Relaxed surfaces of CaSrS2O8 (P-1)

Miller indices refer to the conventional cell with roughly a = 9.6 Å, b = 9.6 Å, c = 10.2 Å, alpha = 57.9°, beta = 58.3°, gamma = 63.8°. A slab's termination, or an adsorbate's site, needn't be the most stable one. Unless it was free, the lattice is the bulk crystal's, which may come from another functional.

A (101) slab (6 Ca, 48 O, 12 S and 6 Sr atoms), relaxed in r2SCAN:
72
Lattice="9.586 0 0 -1.1639 9.5615 0 0 0 25.033" pbc="T T F"
O 2.913 6.059 7.697
O 5.543 3.429 7.811
O 0.153 8.412 7.791
O 8.238 1.112 7.882
O 5.031 6.755 8.718
O 3.4 2.749 8.763
O 8.656 3.332 8.82
O -0.212 6.192 8.77
S 3.537 6.788 8.793
O 3.204 8.237 8.802
O 5.208 1.248 8.883
O 0.811 1.735 8.869
S 8.915 1.866 8.934
S 4.887 2.7 8.89
S -0.47 7.659 8.873
O 7.63 7.781 8.89
Sr 1.482 4.332 8.99
Sr 6.954 5.17 8.987
Ca 2.744 0.365 9.056
Ca 5.681 9.142 9.053
O 3.089 6.153 10.069
O 8.408 1.355 10.241
O 5.309 3.316 10.183
O 0.096 8.185 10.153
O 3.316 1.082 11.281
O 5.108 8.523 11.279
O 0.803 3.558 11.368
O 7.595 5.791 11.366
S 2.768 0.476 12.515
O 6.461 1.057 12.513
Ca 8.904 1.92 12.537
Ca 4.884 2.803 12.496
O 7.327 3.666 12.52
O 2.905 4.108 12.461
S 1.434 4.246 12.517
S 6.996 5.102 12.532
O 5.523 5.201 12.476
O 1.136 5.695 12.47
Sr 3.537 6.698 12.485
Sr -0.5 7.586 12.547
S 5.627 9.182 12.501
O 1.297 0.614 12.572
O 1.902 8.589 12.563
O 7.101 9.083 12.557
O 3.398 1.165 13.665
O 5.029 8.492 13.667
O 0.886 3.64 13.752
O 7.515 5.761 13.754
O 8.479 1.407 14.85
O 5.38 3.367 14.792
O 2.941 6.099 14.88
O -0.051 8.131 14.964
Sr 2.72 0.39 16.043
Ca 1.457 4.357 15.977
Ca 6.943 5.142 15.98
Sr 5.669 9.113 16.046
S 8.901 2.022 16.143
S 4.873 2.856 16.099
O 4.994 6.503 16.143
O 5.132 1.39 16.213
O 3.391 2.988 16.164
O 8.58 3.474 16.15
O -0.166 6.047 16.231
S 3.508 6.624 16.16
S -0.499 7.496 16.24
O 0.802 1.973 16.27
O 7.593 7.528 16.315
O 3.25 8.092 16.263
O 8.244 1.293 17.222
O 5.55 3.61 17.151
O 2.884 5.872 17.242
O 0.124 8.225 17.336
